Relaxed structures from a DFT study of an O vacancy holding one H in amorphous Ga-Zn oxide (Ga:Zn = 1:1)

They can include metastable forms and reference structures, such as a clean host or a free molecule. Learned potentials proposed many of the starting structures, and made any amorphous part.

A periodic cell (Ga36HO89Zn36, charge -1), relaxed in HSE06:
162
Lattice="12.65 0 0 0 12.65 0 0 0 12.65" pbc="T T T"
H 0.29 9.511 0.041
O 7.806 7.218 0.063
O 7.161 10.1 0.193
Zn 10.816 0.092 0.44
O 5.34 0.473 0.52
O 9.999 9.27 0.493
Ga 6.476 8.42 0.571
O 11.086 6.566 0.672
Ga 3.873 4.305 0.839
Ga 9.223 3.099 0.883
Ga 5.996 2.101 0.993
O 2.529 3.055 1.049
Ga 3.572 12.175 0.958
Zn 9.444 7.52 1.071
Zn 2.916 9.45 1.115
Zn 11.758 9.693 1.104
Zn 6.438 11.635 1.114
O 10.591 1.872 1.202
O 1.065 6.059 1.317
O 1.828 11.124 1.386
O 4.614 10.693 1.514
O 7.703 2.314 1.642
O 11.607 11.635 1.907
O 9.666 4.527 1.958
Ga 11.983 5.612 1.971
O 3.965 5.647 2.07
O 0.618 1.225 2.373
O 6.19 8.297 2.402
O 3.299 0.451 2.53
Ga 2.338 1.979 2.514
Ga 11.722 2.286 2.533
Ga 2.341 6.457 2.522
Ga 0.691 12.027 2.479
O 5.075 2.594 2.58
O 12.489 3.94 2.591
O 2.495 8.292 2.652
Zn 5.477 6.59 2.903
O 9.121 7.243 3.018
O 11.757 9.171 3.037
O 6.743 12.421 2.989
O 6.771 5.16 3.163
Ga 8.636 5.376 3.178
Zn 5.132 10.015 3.25
Zn 5.055 0.65 3.33
Zn 8.074 1.501 3.396
Zn 10.594 11.016 3.432
O 11.746 6.406 3.662
Zn 0.974 9.3 3.672
O 8.963 10.098 3.662
Ga 5.989 3.613 3.79
Ga 10.693 7.919 3.87
Zn 7.721 8.578 3.852
O 9.268 0.18 4.045
O 1.03 11.237 4.106
O 10.975 2.276 4.21
O 2.295 2.649 4.205
Zn 0.925 3.963 4.227
O 1.987 5.658 4.158
Ga 7.861 11.484 4.251
O 3.726 10.118 4.533
O 6.546 10.075 4.567
O 4.624 6.881 4.744
Zn 3.284 8.326 4.721
O 7.123 2.577 4.757
O 9.146 4.822 4.826
Zn 10.825 4.067 4.966
O 4.367 0.732 5.175
O 4.716 3.775 5.227
Zn 0.398 6.473 5.188
O 1.416 8.211 5.247
O 11.191 11.605 5.249
Ga 10.649 0.812 5.3
Zn 3.509 5.338 5.315
O 7.496 7.419 5.426
Ga 3.561 2.339 5.486
O 12.51 4.494 5.734
O 10.64 8.395 5.66
Zn 3.467 11.55 5.679
Ga 0.372 11.779 5.738
O 7.456 12.082 6.046
O 12.576 0.966 6.076
Ga 5.903 6.945 6.102
Zn 8.393 5.891 6.21
Zn 5.824 0.38 6.418
Zn 6.351 10.147 6.436
Zn 6.63 3.369 6.519
Zn 10.769 10.172 6.572
O 1.994 12.194 6.733
O 9.724 1.261 6.829
O 6.541 5.325 6.974
O 2.637 2.48 7.122
Zn 0.915 8.593 7.053
O 4.895 11.332 7.073
O 3.17 5.511 7.187
O 12.536 6.857 7.181
Ga 10.785 7.407 7.244
O 0.159 10.437 7.172
Ga 1.272 1.2 7.294
O 5.141 8.051 7.326
O 9.799 5.938 7.438
Ga 8.676 12.498 7.374
O 6.021 1.894 7.549
Zn 0.015 4.904 7.605
O 9.521 10.955 7.741
Zn 3.498 7.181 8.133
O 7.064 9.767 8.137
Ga 3.012 4.013 8.268
Zn 10.08 2.275 8.484
O 2.079 8.382 8.541
O 10.38 8.683 8.471
Ga 1.192 11.247 8.593
O 8.587 3.488 8.846
O 11.43 3.836 8.832
Ga 8.74 9.552 8.838
Ga 4.574 11.127 8.847
O 0.675 0.424 8.889
O 1.355 4.296 8.925
Zn 5.983 5.356 8.859
O 7.98 0.278 9.027
Ga 5.998 8.465 9.04
Zn 9.818 4.993 9.082
Ga 6.407 1.174 9.189
O 4.57 4.08 9.204
O 2.836 11.466 9.335
O 4.887 6.882 9.598
O 5.188 12.61 9.741
O 10.591 0.965 9.771
O 7.66 8.002 9.766
O 4.874 9.657 9.884
O 0.493 10.203 10.034
Zn 11.25 9.497 10.11
Ga 0.079 3.786 10.157
Ga 1.223 8.44 10.164
Zn 3.421 0.365 10.444
Ga 12.251 0.762 10.404
O 6.42 2.398 10.549
Ga 7.881 3.547 10.543
O 7.045 5.217 10.494
O 9.445 10.292 10.451
Zn 9.233 12.48 10.456
O 3.24 2.274 10.643
O 9.79 6.151 10.647
O 12.18 7.852 10.649
Ga 4.746 3.235 10.838
Ga 8.052 6.686 10.968
O 0.33 2.291 11.126
O 2.359 7.455 11.208
Ga 4.113 6.775 11.26
O 12.62 5.128 11.372
Ga 11.367 6.458 11.512
Zn 3.832 9.638 11.513
O 9.113 3.329 11.783
O 12.203 12.247 11.782
O 3.446 5.155 11.872
Zn 1.976 2.029 12.108
Zn 1.569 5.883 12.114
Zn 1.11 11.112 12.096
O 2.538 0.088 12.167
O 4.95 7.968 12.34
Ga 8.892 10.374 12.268
O 9.082 12.193 12.371
O 5.299 3.497 12.638

A periodic cell (Ga36HO89Zn36, charge +1), relaxed in r2SCAN:
162
Lattice="12.65 0 0 0 12.65 0 0 0 12.65" pbc="T T T"
O 5.299 3.554 0.041
O 7.913 7.16 0.106
O 7.096 10.053 0.117
O 10.146 9.246 0.342
Zn 10.626 0.155 0.421
O 5.658 0.597 0.495
Ga 4.003 12.275 0.545
O 11.173 6.587 0.697
Ga 6.589 8.306 0.664
Ga 9.262 3.186 0.824
Ga 3.823 4.367 0.828
Zn 7.133 12.037 0.95
O 10.649 1.961 1.077
Ga 6.125 2.27 1.109
O 2.538 3.038 1.075
Zn 9.549 7.519 1.093
Zn 11.711 9.813 1.245
O 4.357 10.53 1.244
O 1.016 10.568 1.158
O 1.048 5.866 1.372
O 7.86 2.338 1.748
O 9.716 4.609 1.915
O 11.338 11.74 1.935
Ga 11.938 5.557 2.033
Zn 2.75 9.857 1.978
O 3.945 5.674 2.098
O 3.369 0.292 2.216
O 0.604 1.137 2.266
Ga 2.385 1.807 2.436
O 6.194 8.268 2.439
Ga 0.487 11.943 2.371
Ga 11.712 2.213 2.51
Ga 2.287 6.385 2.577
O 5.212 2.508 2.717
O 12.359 3.896 2.81
O 2.276 8.202 2.802
O 6.564 12.019 2.85
Zn 5.46 6.56 2.982
O 9.102 7.254 2.999
Zn 5.328 10.204 3.012
O 11.627 9.19 3.104
Zn 5.07 0.556 3.216
O 6.763 5.12 3.176
Ga 8.613 5.394 3.154
Zn 10.429 11.052 3.494
Zn 8.505 1.881 3.646
O 8.847 10.07 3.629
O 11.77 6.429 3.711
Ga 10.623 7.877 3.94
Zn 7.663 8.547 3.903
Zn 0.754 9.165 3.852
Ga 6.038 3.593 3.982
O 0.957 11.188 3.983
O 9.136 0.123 4.089
O 10.678 2.198 4.085
O 2.276 2.422 4.149
O 3.619 10.23 4.064
O 1.97 5.587 4.22
Zn 1.042 3.844 4.283
Ga 7.742 11.452 4.261
Zn 3.324 8.426 4.644
O 6.435 9.997 4.601
Zn 10.936 4.1 4.76
O 9.248 4.874 4.774
O 4.598 6.928 4.775
O 7.316 2.721 4.94
O 4.392 0.672 5.065
O 4.627 3.783 5.196
Zn 0.438 6.426 5.246
Ga 10.609 0.775 5.339
O 11.169 11.578 5.259
Ga 3.589 2.286 5.437
Zn 3.515 5.369 5.369
O 7.486 7.349 5.407
O 1.485 8.223 5.372
Zn 3.434 11.512 5.466
O 12.539 4.396 5.729
O 10.619 8.396 5.719
Ga 0.364 11.781 5.659
O 12.507 0.995 5.986
Ga 5.898 6.922 6.138
O 7.356 12.026 6.07
Zn 8.398 5.841 6.183
Zn 5.727 0.342 6.442
Zn 6.278 10.082 6.451
Zn 10.772 10.165 6.612
O 1.973 12.228 6.573
O 9.628 1.243 6.829
Zn 7.145 3.312 6.851
O 6.551 5.326 7.026
O 4.745 11.231 6.973
O 2.639 2.447 7.069
Ga 1.232 1.208 7.213
O 3.145 5.527 7.235
O 12.522 6.798 7.202
Zn 0.904 8.546 7.153
O 0.149 10.425 7.191
Ga 10.778 7.394 7.295
O 5.111 8.047 7.344
Ga 8.585 12.454 7.381
O 6.038 1.892 7.501
O 9.742 5.955 7.477
Zn 12.612 4.82 7.586
O 9.54 10.974 7.777
O 7.121 9.667 8.063
Ga 3 3.98 8.239
Zn 3.476 7.192 8.169
Zn 10.046 2.281 8.427
O 10.428 8.681 8.553
Ga 1.078 11.25 8.613
O 8.459 3.474 8.672
O 2.042 8.363 8.661
O 0.558 0.438 8.83
Ga 8.761 9.538 8.832
Ga 4.441 11.102 8.772
O 11.354 3.802 8.861
O 1.305 4.14 8.857
Zn 5.884 5.376 8.866
O 7.863 0.194 9.043
Ga 6.015 8.458 9.039
Zn 9.774 4.98 9.084
Ga 6.325 1.17 9.154
O 4.522 4.053 9.245
O 2.722 11.451 9.321
O 4.988 0.039 9.532
O 4.846 6.927 9.654
O 10.42 1.035 9.818
O 4.948 9.718 9.848
O 7.668 8.086 9.887
Ga 0.059 3.779 10.157
Zn 11.228 9.532 10.206
O 0.495 10.283 10.205
Ga 1.238 8.495 10.288
Zn 3.263 0.385 10.362
Ga 12.109 0.808 10.359
O 7.06 5.234 10.439
O 9.428 10.381 10.448
O 6.39 2.378 10.54
Ga 7.828 3.54 10.458
Zn 9.129 12.45 10.452
O 9.817 6.14 10.644
O 3.222 2.249 10.774
Ga 4.735 3.222 10.885
O 12.194 7.972 10.852
Ga 8.076 6.677 10.971
O 0.264 2.27 11.14
O 0.031 5.195 11.293
Ga 4.064 6.973 11.327
Ga 11.383 6.469 11.526
O 2.34 7.689 11.49
O 9.062 3.326 11.71
H 4.547 11.589 11.664
O 11.927 12.239 11.717
Zn 5.017 10.033 11.788
O 3.435 5.291 11.897
Zn 0.98 11.366 11.944
O 2.398 0.05 12.208
Zn 1.889 2.047 12.161
Zn 1.56 5.967 12.171
Ga 8.862 10.262 12.222
O 5.085 8.12 12.303
O 8.831 12.135 12.493

A periodic cell (Ga36HO89Zn36, charge +1), relaxed in HSE06:
162
Lattice="12.65 0 0 0 12.65 0 0 0 12.65" pbc="T T T"
O 5.287 3.546 0.033
O 7.909 7.169 0.097
O 7.102 10.051 0.115
O 10.142 9.242 0.346
Zn 10.627 0.156 0.426
O 5.657 0.598 0.498
Ga 4.006 12.276 0.553
O 11.164 6.557 0.689
Ga 6.587 8.309 0.66
Ga 9.252 3.186 0.835
Ga 3.82 4.367 0.824
Zn 7.131 12.035 0.944
O 10.64 1.962 1.089
Ga 6.122 2.271 1.103
O 2.538 3.037 1.07
Zn 9.548 7.505 1.089
O 4.351 10.538 1.243
O 1.011 10.579 1.172
Zn 11.696 9.818 1.265
O 1.053 5.879 1.377
O 7.852 2.327 1.744
O 9.685 4.603 1.926
O 11.334 11.741 1.946
Ga 11.953 5.57 2.035
Zn 2.749 9.861 1.979
O 3.942 5.67 2.096
O 3.369 0.306 2.213
O 0.599 1.136 2.273
Ga 2.378 1.81 2.43
O 6.196 8.266 2.431
Ga 0.477 11.945 2.382
Ga 11.71 2.216 2.509
Ga 2.294 6.388 2.58
O 5.214 2.515 2.706
O 12.348 3.901 2.798
O 2.277 8.202 2.801
O 6.566 12.026 2.851
Zn 5.458 6.561 2.984
O 9.108 7.255 3.001
Zn 5.329 10.205 3.013
O 11.624 9.19 3.114
Zn 5.069 0.569 3.211
O 6.76 5.122 3.181
Ga 8.607 5.4 3.166
Zn 10.427 11.058 3.513
Zn 8.496 1.87 3.645
O 8.845 10.077 3.63
O 11.774 6.441 3.702
Ga 10.621 7.879 3.942
Zn 7.661 8.555 3.9
Zn 0.755 9.17 3.853
Ga 6.031 3.597 3.97
O 0.948 11.193 3.99
O 9.138 0.124 4.104
O 10.694 2.188 4.089
O 2.274 2.434 4.136
O 3.621 10.226 4.063
O 1.974 5.589 4.217
Zn 1.034 3.855 4.27
Ga 7.741 11.454 4.257
Zn 3.315 8.424 4.641
O 6.441 10.007 4.6
Zn 10.927 4.09 4.75
O 9.25 4.888 4.78
O 4.596 6.926 4.779
O 7.309 2.731 4.926
O 4.394 0.682 5.062
O 4.622 3.774 5.186
Zn 0.435 6.425 5.241
Ga 10.617 0.775 5.348
O 11.174 11.583 5.273
Ga 3.577 2.286 5.427
Zn 3.518 5.367 5.37
O 7.469 7.345 5.394
O 1.481 8.223 5.372
Zn 3.443 11.517 5.463
O 12.532 4.401 5.717
O 10.615 8.397 5.718
Ga 0.366 11.784 5.667
O 12.512 0.99 6.002
Ga 5.894 6.919 6.139
O 7.359 12.03 6.07
Zn 8.396 5.859 6.185
Zn 5.726 0.345 6.439
Zn 6.298 10.107 6.452
Zn 10.778 10.169 6.625
O 1.976 12.229 6.562
O 9.638 1.233 6.836
Zn 7.099 3.321 6.831
O 6.546 5.324 7.028
O 4.752 11.232 6.97
O 2.638 2.44 7.064
Ga 1.242 1.193 7.218
O 3.154 5.517 7.238
O 12.51 6.797 7.195
Zn 0.901 8.54 7.153
O 0.16 10.429 7.2
Ga 10.774 7.398 7.29
O 5.112 8.024 7.355
Ga 8.588 12.453 7.379
O 6.045 1.884 7.508
O 9.718 5.988 7.494
Zn 12.61 4.815 7.576
O 9.53 10.971 7.778
O 7.139 9.627 8.043
Ga 3 3.973 8.234
Zn 3.477 7.182 8.181
Zn 10.038 2.278 8.441
O 10.435 8.691 8.542
Ga 1.074 11.245 8.629
O 8.467 3.474 8.695
O 2.026 8.339 8.665
O 0.564 0.43 8.834
O 1.306 4.133 8.844
Ga 8.764 9.531 8.833
Ga 4.444 11.102 8.764
O 11.358 3.81 8.858
Zn 5.875 5.375 8.878
O 7.869 0.191 9.039
Ga 6.02 8.453 9.032
Zn 9.773 4.979 9.078
Ga 6.335 1.165 9.156
O 4.513 4.051 9.252
O 2.727 11.444 9.306
O 4.999 0.033 9.518
O 4.844 6.931 9.668
O 10.431 1.025 9.82
O 4.968 9.725 9.832
O 7.668 8.083 9.887
Ga 0.064 3.788 10.146
Zn 11.23 9.517 10.201
O 0.5 10.276 10.213
Ga 1.233 8.489 10.29
Zn 3.286 0.363 10.374
Ga 12.116 0.816 10.36
O 7.066 5.234 10.439
Zn 9.137 12.436 10.443
O 6.393 2.378 10.533
Ga 7.828 3.542 10.467
O 9.428 10.367 10.451
O 9.815 6.137 10.647
O 3.234 2.233 10.769
Ga 4.738 3.206 10.878
O 12.193 7.964 10.855
Ga 8.076 6.677 10.969
O 0.273 2.28 11.122
O 0.04 5.202 11.277
Ga 4.061 6.983 11.335
Ga 11.381 6.459 11.521
O 2.34 7.699 11.49
O 9.043 3.326 11.729
H 4.559 11.605 11.656
O 11.942 12.258 11.723
Zn 5.035 10.038 11.773
O 3.433 5.308 11.911
Zn 0.981 11.372 11.961
Zn 1.898 2.046 12.147
O 2.411 0.046 12.209
Zn 1.56 5.977 12.173
Ga 8.865 10.257 12.223
O 5.084 8.127 12.304
O 8.838 12.124 12.49

A periodic cell (Ga36HO89Zn36, charge +1), relaxed in r2SCAN:
162
Lattice="12.65 0 0 0 12.65 0 0 0 12.65" pbc="T T T"
O 5.279 3.542 0.043
O 7.002 10.023 0.034
O 7.835 7.055 0.121
Zn 10.638 0.1 0.44
O 5.571 0.58 0.453
O 9.874 9.219 0.525
Ga 3.838 12.436 0.633
O 11.173 6.603 0.675
Ga 6.58 8.273 0.659
Ga 9.229 3.135 0.798
Ga 3.818 4.364 0.841
O 4.366 10.67 0.833
Zn 7.025 11.979 0.905
O 10.617 1.918 1.099
Ga 6.1 2.247 1.092
O 2.54 3.02 1.072
Zn 9.482 7.414 1.093
Zn 11.676 9.656 1.078
O 1.534 10.983 1.304
O 1.097 5.926 1.36
O 7.831 2.287 1.733
O 9.636 4.597 1.849
O 11.436 11.645 1.871
Ga 12.001 5.604 2.001
Zn 2.966 9.964 2.026
O 3.979 5.68 2.099
O 3.378 0.373 2.326
O 0.573 1.18 2.36
Ga 0.536 11.972 2.434
Ga 2.336 1.861 2.489
Ga 11.683 2.25 2.513
O 6.21 8.329 2.454
Ga 2.343 6.45 2.553
O 5.237 2.504 2.729
O 12.362 3.93 2.761
O 2.401 8.268 2.766
O 6.522 11.923 2.856
Zn 5.481 6.59 2.998
O 9.099 7.219 3.028
O 11.661 9.168 3.007
Ga 8.61 5.358 3.149
Zn 5.495 10.15 3.109
O 6.753 5.135 3.221
Zn 5.112 0.576 3.267
Zn 10.491 10.998 3.407
Zn 8.489 1.915 3.657
O 11.796 6.438 3.688
O 8.896 10.073 3.68
Zn 0.793 9.192 3.75
Ga 10.654 7.888 3.887
Ga 6.029 3.601 4.008
Zn 7.757 8.527 3.982
O 3.749 10.288 3.99
O 0.981 11.177 4.046
O 9.119 0.15 4.056
O 10.663 2.231 4.095
O 2.266 2.498 4.187
Zn 1.029 3.924 4.249
O 1.993 5.651 4.195
Ga 7.794 11.455 4.299
Zn 3.352 8.471 4.621
O 6.544 9.959 4.721
Zn 10.937 4.107 4.82
O 9.223 4.803 4.763
O 4.639 6.979 4.796
O 7.275 2.691 4.982
O 4.388 0.708 5.094
O 4.618 3.807 5.211
Zn 0.459 6.48 5.225
O 11.146 11.584 5.208
Ga 10.589 0.773 5.316
O 1.519 8.287 5.319
Zn 3.529 5.411 5.356
Zn 3.432 11.551 5.448
Ga 3.572 2.321 5.471
O 7.549 7.354 5.491
O 12.555 4.438 5.727
O 10.63 8.404 5.667
Ga 0.337 11.774 5.678
O 12.478 0.986 5.997
O 7.358 12.068 6.086
Zn 8.404 5.773 6.191
Ga 5.934 6.944 6.17
Zn 5.725 0.357 6.457
Zn 6.301 10.11 6.546
Zn 10.72 10.174 6.549
O 1.975 12.248 6.546
O 9.623 1.256 6.82
Zn 7.144 3.249 6.911
O 6.559 5.318 7.025
O 4.734 11.25 7.01
O 2.614 2.473 7.099
Zn 0.92 8.597 7.104
Ga 1.221 1.209 7.2
O 3.154 5.556 7.22
O 12.537 6.858 7.158
Ga 10.77 7.402 7.246
O 0.118 10.448 7.166
O 9.831 5.889 7.41
O 5.162 8.082 7.384
Ga 8.583 12.485 7.409
O 5.984 1.856 7.589
Zn 12.606 4.883 7.586
O 9.5 10.965 7.739
Ga 2.981 4.021 8.249
Zn 3.488 7.212 8.155
O 7.027 9.825 8.249
Zn 10.076 2.275 8.427
O 10.343 8.664 8.497
O 8.459 3.46 8.648
O 2.076 8.413 8.604
Ga 1.058 11.245 8.607
O 0.569 0.442 8.819
O 11.364 3.803 8.847
Ga 8.731 9.573 8.846
Ga 4.443 11.096 8.814
O 1.302 4.272 8.887
Zn 5.89 5.389 8.852
O 7.88 0.215 9.079
Zn 9.774 4.979 9.06
Ga 5.987 8.476 9.119
Ga 6.291 1.102 9.232
O 4.515 4.101 9.234
O 2.718 11.499 9.264
O 4.845 6.935 9.665
O 10.453 0.996 9.786
O 5.042 12.566 9.77
O 7.649 8.06 9.899
O 4.86 9.71 9.959
Ga 0.06 3.78 10.149
Zn 11.232 9.483 10.124
O 0.46 10.238 10.114
Ga 1.213 8.462 10.217
Zn 3.206 0.454 10.258
Ga 12.138 0.789 10.361
Ga 7.817 3.506 10.434
O 7.04 5.195 10.43
O 6.353 2.381 10.548
O 9.453 10.361 10.456
Zn 9.146 12.475 10.498
O 12.156 7.821 10.585
O 3.19 2.313 10.684
O 9.778 6.081 10.658
Ga 4.713 3.268 10.872
Ga 8.043 6.637 10.976
O 0.284 2.266 11.112
Ga 4.038 6.918 11.324
O 12.632 5.116 11.378
O 2.311 7.626 11.406
Ga 11.368 6.441 11.497
O 9.045 3.213 11.676
O 11.967 12.26 11.733
Zn 4.949 9.921 11.825
O 3.415 5.236 11.885
O 2.468 0.069 12.082
Zn 1.91 2.056 12.122
Zn 1.539 5.942 12.134
Zn 0.861 11.176 12.12
Ga 8.795 10.243 12.201
O 5.023 7.998 12.4
H 0.062 9.505 12.537
O 8.79 12.116 12.496

A periodic cell (Ga36HO89Zn36, charge +1), relaxed in HSE06:
162
Lattice="12.65 0 0 0 12.65 0 0 0 12.65" pbc="T T T"
O 5.267 3.533 0.035
O 7.006 10.018 0.04
O 7.833 7.063 0.117
Zn 10.638 0.102 0.448
O 5.567 0.579 0.458
O 9.88 9.201 0.5
Ga 3.835 12.433 0.639
O 11.166 6.566 0.673
Ga 6.579 8.272 0.661
Ga 9.216 3.131 0.808
Ga 3.815 4.365 0.835
O 4.357 10.672 0.82
Zn 7.028 11.984 0.906
O 10.609 1.921 1.108
Ga 6.093 2.246 1.086
O 2.54 3.022 1.067
Zn 9.484 7.401 1.091
Zn 11.66 9.666 1.086
O 1.539 11.004 1.311
O 1.105 5.93 1.364
O 7.82 2.266 1.726
O 9.595 4.585 1.86
O 11.437 11.647 1.881
Ga 12.02 5.615 2.006
Zn 2.963 9.959 2.013
O 3.978 5.677 2.095
O 3.377 0.388 2.319
O 0.569 1.185 2.366
Ga 0.533 11.978 2.439
Ga 2.33 1.866 2.482
Ga 11.679 2.253 2.513
O 6.209 8.325 2.452
Ga 2.35 6.449 2.557
O 5.242 2.51 2.721
O 12.348 3.935 2.758
O 2.398 8.264 2.763
O 6.523 11.929 2.859
Zn 5.478 6.587 3.003
O 9.109 7.218 3.029
O 11.657 9.168 3.016
Zn 5.503 10.151 3.12
O 6.748 5.135 3.23
Ga 8.601 5.364 3.163
Zn 5.109 0.585 3.26
Zn 10.501 10.991 3.428
Zn 8.479 1.904 3.655
O 11.808 6.452 3.68
O 8.89 10.084 3.658
Zn 0.793 9.198 3.753
Ga 10.657 7.886 3.891
Ga 6.024 3.602 4.003
Zn 7.762 8.535 3.978
O 3.752 10.282 3.987
O 0.967 11.181 4.047
O 9.121 0.152 4.072
O 10.674 2.22 4.098
O 2.266 2.507 4.175
Zn 1.024 3.931 4.243
O 1.998 5.65 4.194
Ga 7.798 11.458 4.293
Zn 3.344 8.468 4.613
O 6.558 9.968 4.723
Zn 10.93 4.095 4.806
O 9.229 4.824 4.771
O 4.635 6.976 4.803
O 7.274 2.704 4.972
O 4.392 0.715 5.091
O 4.612 3.797 5.202
Zn 0.46 6.478 5.223
O 11.15 11.588 5.22
Ga 10.594 0.772 5.323
O 1.515 8.286 5.318
Zn 3.532 5.407 5.361
Zn 3.443 11.555 5.446
Ga 3.562 2.318 5.461
O 7.53 7.351 5.476
O 12.546 4.443 5.717
O 10.623 8.406 5.667
Ga 0.341 11.78 5.681
O 12.483 0.983 6.008
O 7.362 12.071 6.085
Zn 8.403 5.794 6.193
Ga 5.93 6.942 6.172
Zn 5.727 0.362 6.453
Zn 6.322 10.137 6.547
O 1.979 12.253 6.531
Zn 10.735 10.178 6.567
O 9.634 1.244 6.828
Zn 7.114 3.26 6.903
O 6.555 5.319 7.028
O 4.742 11.253 7.009
O 2.615 2.464 7.092
Zn 0.921 8.59 7.103
Ga 1.228 1.197 7.203
O 3.161 5.547 7.225
O 12.525 6.856 7.153
Ga 10.769 7.41 7.245
O 0.133 10.452 7.167
O 9.805 5.925 7.433
O 5.164 8.062 7.395
Ga 8.587 12.482 7.407
O 5.992 1.851 7.594
Zn 12.603 4.878 7.577
O 9.494 10.962 7.74
Ga 2.982 4.012 8.245
Zn 3.49 7.205 8.168
O 7.044 9.796 8.236
Zn 10.068 2.272 8.439
O 10.356 8.678 8.492
O 2.06 8.389 8.609
Ga 1.052 11.242 8.618
O 8.461 3.46 8.665
O 0.568 0.434 8.819
O 11.364 3.81 8.844
Ga 8.738 9.568 8.847
Ga 4.442 11.097 8.807
O 1.301 4.252 8.868
Zn 5.882 5.391 8.862
O 7.88 0.208 9.074
Zn 9.771 4.979 9.058
Ga 5.992 8.474 9.115
Ga 6.3 1.099 9.231
O 4.507 4.099 9.238
O 2.72 11.498 9.244
O 4.844 6.939 9.677
O 10.457 0.992 9.792
O 5.045 12.567 9.752
O 7.648 8.054 9.898
O 4.878 9.72 9.947
Ga 0.062 3.786 10.136
Zn 11.231 9.475 10.134
O 0.462 10.231 10.114
Ga 1.206 8.457 10.221
Zn 3.219 0.442 10.262
Ga 12.14 0.795 10.362
Ga 7.814 3.509 10.441
O 7.045 5.196 10.43
O 6.354 2.38 10.541
O 9.446 10.352 10.459
Zn 9.151 12.458 10.487
O 12.154 7.823 10.61
O 3.196 2.307 10.676
O 9.776 6.08 10.663
Ga 4.715 3.253 10.865
Ga 8.043 6.636 10.978
O 0.289 2.275 11.094
Ga 4.036 6.926 11.331
O 12.644 5.128 11.354
O 2.312 7.636 11.406
Ga 11.365 6.429 11.497
O 9.024 3.216 11.692
O 11.974 12.276 11.737
Zn 4.968 9.916 11.82
O 3.414 5.252 11.896
O 2.48 0.074 12.081
Zn 1.915 2.058 12.109
Zn 1.539 5.953 12.136
Zn 0.86 11.186 12.13
Ga 8.794 10.237 12.203
O 5.027 8.001 12.399
H 0.076 9.516 12.548
O 8.796 12.103 12.496
